Relaxed structures: Fm-3m BaF2(110) on I4/mcm KN3(001)

4 cells of BaF2(110) on 3 of KN3(001), with [1-10] along [1-10]; the film is strained by +4.4% and −1.6% in the plane and −1.3% along its normal. The learned potential PET-MAD placed the film on the substrate, for up to three pairs of terminations. DFT then relaxed up to 6 Å on each side of the interface, with the rest of the substrate held and the rest of the film rigid, and the same atoms of each slab alone.

The interface (36 Ba, 72 F, 36 K and 108 N atoms), relaxed in r2SCAN+rVV10:
252
Lattice="6.0584 6.0584 0 -12.1168 6.0584 0 0 0 53.76" pbc="T T F"
N 0.84 2.202 6.978
N -6.051 3.033 6.969
N 0.008 3.033 6.969
N -6.887 3.86 6.964
N -0.828 3.86 6.964
N -5.218 8.26 6.978
N 0.84 8.26 6.978
N -6.051 9.091 6.969
N -6.887 9.919 6.964
K -0.003 0.003 8.39
K -3.022 3.035 8.393
K 3.036 3.035 8.393
K -6.061 6.061 8.39
K -0.003 6.061 8.39
K -3.022 9.093 8.393
N -0.829 2.195 10.105
N -0.001 3.029 10.101
N -5.231 3.861 10.101
N 0.827 3.861 10.101
N -6.887 8.254 10.105
N -0.829 8.254 10.105
N -6.059 9.087 10.101
N -0.001 9.087 10.101
N -5.231 9.92 10.101
N -8.255 5.228 10.184
N -2.197 5.228 10.184
N 3.862 5.228 10.184
N -9.084 6.061 10.194
N -3.026 6.061 10.194
N 3.033 6.061 10.194
N -9.915 6.891 10.19
N -3.857 6.891 10.19
N 2.201 6.891 10.19
K 0 0.005 11.906
K -3.031 3.033 11.908
K 3.028 3.033 11.908
K -6.058 6.063 11.906
K 0 6.063 11.906
K -3.031 9.091 11.908
N 0.836 2.193 13.65
N -6.058 3.029 13.65
N 0 3.029 13.65
N -6.894 3.865 13.65
N -0.836 3.865 13.65
N -9.923 5.223 13.65
N -3.865 5.223 13.65
N 2.193 5.223 13.65
N -9.088 6.058 13.65
N -3.029 6.058 13.65
N 3.029 6.058 13.65
N -8.252 6.894 13.65
N -2.193 6.894 13.65
N 3.865 6.894 13.65
N -5.223 8.252 13.65
N 0.836 8.252 13.65
N -6.058 9.088 13.65
N -6.894 9.923 13.65
K 0 0 15.377
K -3.029 3.029 15.377
K 3.029 3.029 15.377
K -6.058 6.058 15.377
K 0 6.058 15.377
K -3.029 9.088 15.377
N -0.836 2.193 17.104
N -6.058 3.029 17.104
N 0 3.029 17.104
N -5.223 3.865 17.104
N 0.836 3.865 17.104
N -8.252 5.223 17.104
N -2.194 5.223 17.104
N 3.865 5.223 17.104
N -9.088 6.058 17.104
N -3.029 6.058 17.104
N 3.029 6.058 17.104
N -9.923 6.894 17.104
N -3.865 6.894 17.104
N 2.193 6.894 17.104
N -6.894 8.252 17.104
N -0.836 8.252 17.104
N -6.058 9.088 17.104
N -5.223 9.923 17.104
K 0 0 18.831
K -3.029 3.029 18.831
K 3.029 3.029 18.831
K -6.058 6.058 18.831
K 0 6.058 18.831
K -3.029 9.088 18.831
N 0.836 2.193 20.557
N -6.058 3.029 20.557
N 0 3.029 20.557
N -6.894 3.865 20.557
N -0.836 3.865 20.557
N -9.923 5.223 20.557
N -3.865 5.223 20.557
N 2.193 5.223 20.557
N -9.088 6.058 20.557
N -3.029 6.058 20.557
N 3.029 6.058 20.557
N -8.252 6.894 20.557
N -2.193 6.894 20.557
N 3.865 6.894 20.557
N -5.223 8.252 20.557
N 0.836 8.252 20.557
N -6.058 9.088 20.557
N -6.894 9.923 20.557
K -6.064 6.058 22.216
K -3.029 9.082 22.216
K -0.033 0.031 22.332
K -2.998 2.995 22.332
K 2.999 3.048 22.343
K 0.019 6.028 22.341
N -5.214 3.838 23.943
N -8.28 5.222 23.916
N -3.864 6.864 23.913
N -5.247 9.932 23.943
N -3.035 6.035 24.02
N -9.107 6.052 24.022
N -0.823 8.239 24.004
N -6.903 8.263 24.005
N -6.074 9.098 23.971
N 0.012 9.068 23.97
N -0.012 3.017 24.111
N 0.817 3.847 24.066
N -2.206 5.208 24.127
N 3.838 5.2 24.123
N 3.005 6.031 24.119
N -9.933 6.882 24.129
N 2.174 6.863 24.121
N -0.846 2.182 24.166
K -6.082 6.045 25.544
K -3.04 9.059 25.543
K -3.072 3.043 25.911
K -6.038 12.076 25.913
K -0.201 6.194 25.991
K -8.94 8.885 25.999
N 2.022 5.048 27.067
N 2.852 5.877 27.079
N 3.681 6.706 27.069
N -4.172 5.209 27.226
N -9.05 5.687 27.218
N -3.396 6.09 27.218
N -8.163 6.46 27.202
N -2.622 6.977 27.2
N -3.873 10.969 27.225
F 0.841 1.714 29.508
F -1.311 3.866 29.511
F -5.861 8.406 29.517
F -0.677 9.282 29.52
F 3.855 4.757 29.649
Ba -6.286 5.816 29.729
F 1.732 6.88 29.651
Ba -3.268 8.856 29.729
Ba -1.742 1.283 29.824
Ba 1.273 4.299 29.801
F -8.792 5.303 29.917
F -3.78 6.35 29.917
Ba -2.517 5.072 31.724
Ba -10.07 6.567 31.724
Ba 0.503 8.105 31.665
Ba -7.037 9.586 31.664
F -2.884 2.431 31.809
F 2.405 3.151 31.796
F -5.187 4.652 31.797
F 0.126 5.43 31.797
F 5.465 6.199 31.809
F -7.394 6.98 31.796
F -2.104 7.747 31.796
F -4.432 9.954 31.796
F 0.896 1.655 33.928
F -1.37 3.921 33.928
F 3.935 4.672 33.899
F -8.957 5.449 33.911
Ba -6.295 5.816 33.934
F -3.634 6.185 33.911
F 1.647 6.959 33.899
F -5.923 8.473 33.922
Ba -3.268 8.846 33.934
F -0.611 9.218 33.923
Ba -1.756 1.268 33.957
Ba 1.281 4.306 33.953
F -2.888 2.409 36.073
F 2.413 3.166 36.073
F -5.16 4.68 36.073
Ba -2.51 5.059 36.073
F 0.141 5.438 36.073
F 5.442 6.195 36.073
Ba -10.083 6.574 36.073
F -7.432 6.952 36.073
F -2.131 7.71 36.073
Ba 0.52 8.088 36.073
Ba -7.053 9.603 36.073
F -4.403 9.981 36.073
Ba -1.752 1.272 38.22
F 0.898 1.651 38.22
F -1.374 3.923 38.22
Ba 1.277 4.302 38.22
F 3.927 4.68 38.22
F -8.947 5.438 38.22
Ba -6.296 5.816 38.22
F -3.646 6.195 38.22
F 1.655 6.952 38.22
F -5.917 8.467 38.22
Ba -3.267 8.845 38.22
F -0.616 9.224 38.22
F -2.888 2.409 40.367
F 2.413 3.166 40.367
F -5.16 4.68 40.367
Ba -2.51 5.059 40.367
F 0.141 5.438 40.367
F 5.442 6.195 40.367
Ba -10.083 6.574 40.367
F -7.432 6.952 40.367
F -2.131 7.71 40.367
Ba 0.52 8.088 40.367
Ba -7.053 9.603 40.367
F -4.403 9.981 40.367
Ba -1.753 1.271 42.498
F 0.906 1.643 42.537
F -1.377 3.928 42.535
Ba 1.276 4.3 42.498
F 3.936 4.672 42.537
F -8.95 5.442 42.535
Ba -6.297 5.815 42.498
F -3.637 6.187 42.537
F 1.652 6.957 42.535
F -5.921 8.471 42.535
Ba -3.268 8.844 42.498
F -0.608 9.216 42.537
F -2.883 2.403 44.656
F 2.409 3.172 44.656
F -5.164 4.686 44.656
F 0.146 5.432 44.656
F 5.438 6.201 44.656
F -7.427 6.947 44.656
F -2.135 7.715 44.656
F -4.397 9.976 44.656
Ba -2.511 5.057 44.763
Ba -10.084 6.572 44.763
Ba 0.518 8.086 44.763
Ba -7.055 9.601 44.763
Ba -1.751 1.271 46.67
Ba 1.278 4.3 46.67
Ba -6.295 5.815 46.67
Ba -3.266 8.844 46.67
F 0.804 1.748 46.776
F -1.272 3.823 46.772
F 3.833 4.777 46.776
F -8.845 5.338 46.772
F -3.74 6.292 46.776
F 1.757 6.852 46.772
F -5.816 8.367 46.772
F -0.711 9.321 46.776

The strained slab of Fm-3m BaF2(110) alone (36 Ba and 72 F atoms), relaxed in r2SCAN+rVV10:
108
Lattice="6.0584 6.0584 0 -12.1168 6.0584 0 0 0 30.24" pbc="T T F"
F 0.776 1.763 6.582
F -1.32 3.861 6.573
F 3.805 4.793 6.582
F -8.829 5.307 6.585
F -3.711 6.25 6.575
F 1.71 6.89 6.573
F -5.799 8.337 6.585
F -0.682 9.279 6.575
Ba -1.786 1.297 6.67
Ba 1.244 4.326 6.67
Ba -6.272 5.781 6.668
Ba -3.242 8.81 6.667
Ba -2.515 5.054 8.61
Ba -10.087 6.568 8.579
Ba 0.514 8.084 8.61
Ba -7.058 9.597 8.579
F -2.89 2.4 8.7
F 2.397 3.172 8.679
F -5.169 4.679 8.7
F 0.139 5.429 8.7
F 5.426 6.201 8.679
F -7.426 6.935 8.677
F -2.139 7.708 8.7
F -4.396 9.964 8.677
F 0.902 1.636 10.809
F -1.381 3.92 10.817
F 3.931 4.666 10.809
F -8.962 5.442 10.81
Ba -6.307 5.816 10.85
F -3.649 6.188 10.817
F 1.648 6.95 10.817
F -5.933 8.472 10.81
Ba -3.277 8.845 10.85
F -0.62 9.217 10.817
Ba -1.753 1.263 10.85
Ba 1.276 4.292 10.85
F -2.894 2.404 12.979
F 2.407 3.161 12.979
F -5.166 4.676 12.979
Ba -2.515 5.055 12.979
F 0.135 5.433 12.979
F 5.436 6.191 12.979
Ba -10.088 6.569 12.979
F -7.438 6.948 12.979
F -2.137 7.705 12.979
Ba 0.514 8.084 12.979
Ba -7.059 9.598 12.979
F -4.409 9.977 12.979
Ba -1.758 1.268 15.126
F 0.892 1.647 15.126
F -1.379 3.919 15.126
Ba 1.271 4.297 15.126
F 3.922 4.676 15.126
F -8.953 5.433 15.126
Ba -6.302 5.812 15.126
F -3.651 6.191 15.126
F 1.65 6.948 15.126
F -5.923 8.463 15.126
Ba -3.273 8.841 15.126
F -0.622 9.22 15.126
F -2.894 2.404 17.273
F 2.407 3.161 17.273
F -5.166 4.676 17.273
Ba -2.515 5.055 17.273
F 0.135 5.433 17.273
F 5.436 6.191 17.273
Ba -10.088 6.569 17.273
F -7.438 6.948 17.273
F -2.137 7.705 17.273
Ba 0.514 8.084 17.273
Ba -7.059 9.598 17.273
F -4.409 9.977 17.273
Ba -1.759 1.267 19.404
F 0.901 1.639 19.443
F -1.383 3.923 19.441
Ba 1.27 4.296 19.404
F 3.93 4.668 19.443
F -8.956 5.438 19.441
Ba -6.303 5.811 19.404
F -3.643 6.183 19.443
F 1.647 6.952 19.441
F -5.926 8.467 19.441
Ba -3.274 8.84 19.404
F -0.614 9.212 19.443
F -2.889 2.399 21.562
F 2.403 3.167 21.561
F -5.17 4.682 21.561
F 0.14 5.428 21.562
F 5.432 6.196 21.561
F -7.432 6.943 21.562
F -2.141 7.711 21.561
F -4.403 9.972 21.562
Ba -2.517 5.053 21.669
Ba -10.09 6.568 21.669
Ba 0.512 8.082 21.669
Ba -7.061 9.597 21.669
Ba -1.757 1.266 23.576
Ba 1.272 4.296 23.576
Ba -6.301 5.81 23.576
Ba -3.272 8.839 23.576
F 0.798 1.744 23.682
F -1.278 3.819 23.678
F 3.827 4.773 23.682
F -8.851 5.333 23.678
F -3.746 6.288 23.682
F 1.752 6.848 23.678
F -5.821 8.363 23.678
F -0.717 9.317 23.682
